Relaxed surfaces of AgI (Fm-3m)

Miller indices refer to the conventional cell with roughly a = 6.1 Å. A slab's termination, or an adsorbate's site, needn't be the most stable one. Unless it was free, the lattice is the bulk crystal's, which may come from another functional.

A (221) slab (30 Ag and 30 I atoms), relaxed in r2SCAN with the first 24 atoms held:
60
Lattice="8.6652 0 0 0 12.9978 0 0 0 29.7181" pbc="T T F"
Ag 2.166 5.055 12.306
Ag 6.499 5.055 12.306
I 0 11.554 12.306
I 4.333 11.554 12.306
I 2.166 2.166 13.327
I 6.499 2.166 13.327
Ag 0 8.665 13.327
Ag 4.333 8.665 13.327
I 0 5.777 14.348
I 4.333 5.777 14.348
Ag 2.166 12.276 14.348
Ag 6.499 12.276 14.348
Ag 0 2.888 15.37
Ag 4.333 2.888 15.37
I 2.166 9.387 15.37
I 6.499 9.387 15.37
I 0 0 16.391
I 4.333 0 16.391
Ag 2.166 6.499 16.391
Ag 6.499 6.499 16.391
I 2.166 3.611 17.412
I 6.499 3.611 17.412
Ag 0 10.109 17.412
Ag 4.333 10.109 17.412
I 1.81 5.881 6.761
I 3.852 9.854 7.873
I 8.141 9.791 7.971
Ag 2.103 3.617 8.377
I 6.043 0.831 8.499
I 1.711 0.857 8.763
Ag 3.418 7.156 8.755
Ag 0.499 7.274 8.91
Ag 8.008 12.2 9.622
Ag 3.92 12.284 9.623
Ag 1.674 10.401 9.761
Ag 5.882 10.181 9.866
I 4.216 4.646 10.106
I 8.599 4.518 10.233
Ag 6.328 2.695 10.526
Ag 0.264 1.52 11.248
I 6.496 7.913 11.435
I 2.116 7.98 11.35
I 8.664 7.247 18.291
I 4.282 7.189 18.362
Ag 2.426 0.655 18.467
Ag 8.487 12.47 19.192
I 2.103 10.652 19.467
I 6.383 10.515 19.63
Ag 3.824 4.755 19.929
Ag 8.046 4.993 19.875
Ag 6.078 2.882 20.094
Ag 1.501 2.964 20.097
Ag 2.648 7.888 20.794
I 3.87 1.307 20.957
Ag 5.567 8.01 20.969
I 8.2 1.338 21.217
Ag 4.266 11.546 21.341
I 5.995 5.308 21.838
I 1.644 5.368 21.754
I 3.945 9.282 22.953

A (331) slab (22 Ag and 22 I atoms), relaxed in r2SCAN with the first 22 atoms held:
44
Lattice="8.6652 0 0 2.1663 9.4427 0 0 0 29.8625" pbc="T T F"
I 4.333 3.976 11.417
I 8.665 3.976 11.417
Ag 4.333 0.994 12.12
Ag 8.665 0.994 12.12
I 2.166 7.455 12.823
I 6.499 7.455 12.823
Ag 2.166 4.473 13.526
Ag 6.499 4.473 13.526
I 2.166 1.491 14.228
I 6.499 1.491 14.228
Ag 4.333 7.952 14.931
Ag 8.665 7.952 14.931
I 4.333 4.97 15.634
I 8.665 4.97 15.634
Ag 4.333 1.988 16.337
Ag 8.665 1.988 16.337
I 2.166 8.449 17.04
I 6.499 8.449 17.04
Ag 2.166 5.467 17.743
Ag 6.499 5.467 17.743
I 2.166 2.485 18.445
I 6.499 2.485 18.445
I 5.332 2.805 6.968
I 6.348 6.99 7.699
I 2.008 6.193 7.901
Ag 4.437 0.403 8.09
Ag 4.338 4.847 8.703
Ag 8.224 5.713 9.301
Ag 6.652 3.216 9.455
I 2.206 0.584 9.947
Ag 2.411 7.912 10.015
I 6.565 0.347 10.132
Ag 5.22 7.089 10.33
Ag 7.778 8.815 19.532
I 4.266 6.114 19.731
Ag 1.921 7.991 19.848
I 8.625 5.876 19.916
Ag 4.179 3.245 20.408
Ag 2.607 0.748 20.562
Ag 6.493 1.614 21.16
Ag 6.394 6.058 21.772
I 0.158 0.268 21.962
I 6.65 8.913 22.163
I 5.5 3.655 22.895

A (221) slab (15 Ag and 15 I atoms), relaxed in r2SCAN with the first 10 atoms held:
30
Lattice="4.3326 0 0 0 12.9978 0 0 0 28.6969" pbc="T T F"
Ag 2.166 5.055 12.306
I 0 11.554 12.306
I 2.166 2.166 13.327
Ag 0 8.665 13.327
I 0 5.777 14.348
Ag 2.166 12.276 14.348
Ag 0 2.888 15.37
I 2.166 9.387 15.37
I 0 0 16.391
Ag 2.166 6.499 16.391
I 2.166 6.038 6.917
I 0 10.081 7.605
Ag 2.166 3.699 8.409
Ag 2.166 8.607 8.626
I 2.166 0.932 8.83
Ag 0 6.744 8.771
Ag 0 12.103 9.532
I 0 4.256 10.385
Ag 0 1.375 11.294
I 2.166 7.873 11.321
I 2.166 3.681 17.376
Ag 0 10.179 17.403
I 0 7.298 18.311
Ag 0 12.448 19.164
Ag 0 4.81 19.926
I 2.166 10.622 19.866
Ag 2.166 2.947 20.071
Ag 2.166 7.855 20.287
I 0 1.472 21.092
I 2.166 5.515 21.78

A (311) slab (16 Ag and 16 I atoms), relaxed in r2SCAN with the first 14 atoms held:
32
Lattice="7.5043 0 0 2.5014 8.2963 0 0 0 29.1794" pbc="T T F"
I 3.752 3.394 11.819
I 5.003 7.542 11.819
Ag 5.003 0.754 12.742
Ag 6.254 4.902 12.742
I 7.504 2.263 13.666
I 8.755 6.411 13.666
Ag 2.501 3.771 14.59
Ag 3.752 7.919 14.59
I 3.752 1.131 15.513
I 5.003 5.279 15.513
Ag 6.254 2.64 16.437
Ag 7.504 6.788 16.437
I 0 0 17.361
I 1.251 4.148 17.361
I 2.667 1.216 7.506
I 4.047 5.307 7.558
Ag 3.616 7.661 9.02
Ag 2.429 3.474 9.149
Ag 6.486 7.599 9.14
Ag 5.294 3.319 9.154
I 7.612 4.996 9.795
I 6.336 0.773 9.907
Ag 2.568 5.988 11.054
Ag 3.686 5.702 18.126
I 4.92 2.621 19.272
I 6.146 6.694 19.385
Ag 5.962 0.075 20.025
Ag 7.272 4.091 20.039
Ag 3.825 8.217 20.03
Ag 2.637 4.029 20.159
I 2.206 6.384 21.622
I 1.086 2.178 21.673

A (211) slab (24 Ag and 24 I atoms), relaxed in r2SCAN with the first 20 atoms held:
48
Lattice="8.6652 0 0 4.3326 10.6127 0 0 0 29.4086" pbc="T T F"
Ag 4.333 3.538 12.203
Ag 8.665 3.538 12.203
I 4.333 8.844 12.203
I 8.665 8.844 12.203
I 2.166 1.769 13.454
I 6.499 1.769 13.454
Ag 6.499 7.075 13.454
Ag 10.832 7.075 13.454
Ag 0 0 14.704
Ag 4.333 0 14.704
I 4.333 5.306 14.704
I 8.665 5.306 14.704
Ag 2.166 3.538 15.955
Ag 6.499 3.538 15.955
I 6.499 8.844 15.955
I 10.832 8.844 15.955
I 4.333 1.769 17.206
I 8.665 1.769 17.206
Ag 4.333 7.075 17.206
Ag 8.665 7.075 17.206
I 8.665 4.543 6.762
I 6.425 8.258 7.703
I 10.906 8.258 7.703
Ag 1.967 3.243 8.228
Ag 6.698 3.243 8.228
Ag 8.665 6.632 8.698
I 4.333 2.025 8.802
Ag 4.333 6.608 9.198
Ag 4.333 9.563 9.258
I 8.665 1.652 9.782
Ag 6.616 8.028 10.483
Ag 10.715 8.028 10.483
I 2.209 5.126 10.809
I 6.457 5.126 10.809
Ag 2.108 0.134 18.447
Ag 6.558 0.134 18.447
I 6.552 5.291 18.418
I 10.778 5.291 18.418
I 4.333 9.049 19.543
Ag 8.665 3.475 19.625
Ag 4.333 0.793 20.067
I 8.665 8.518 20.261
Ag 6.237 7.058 20.704
Ag 11.094 7.058 20.704
I 1.998 1.945 21.196
I 6.668 1.945 21.196
Ag 4.333 3.51 21.307
I 4.333 6.018 22.479
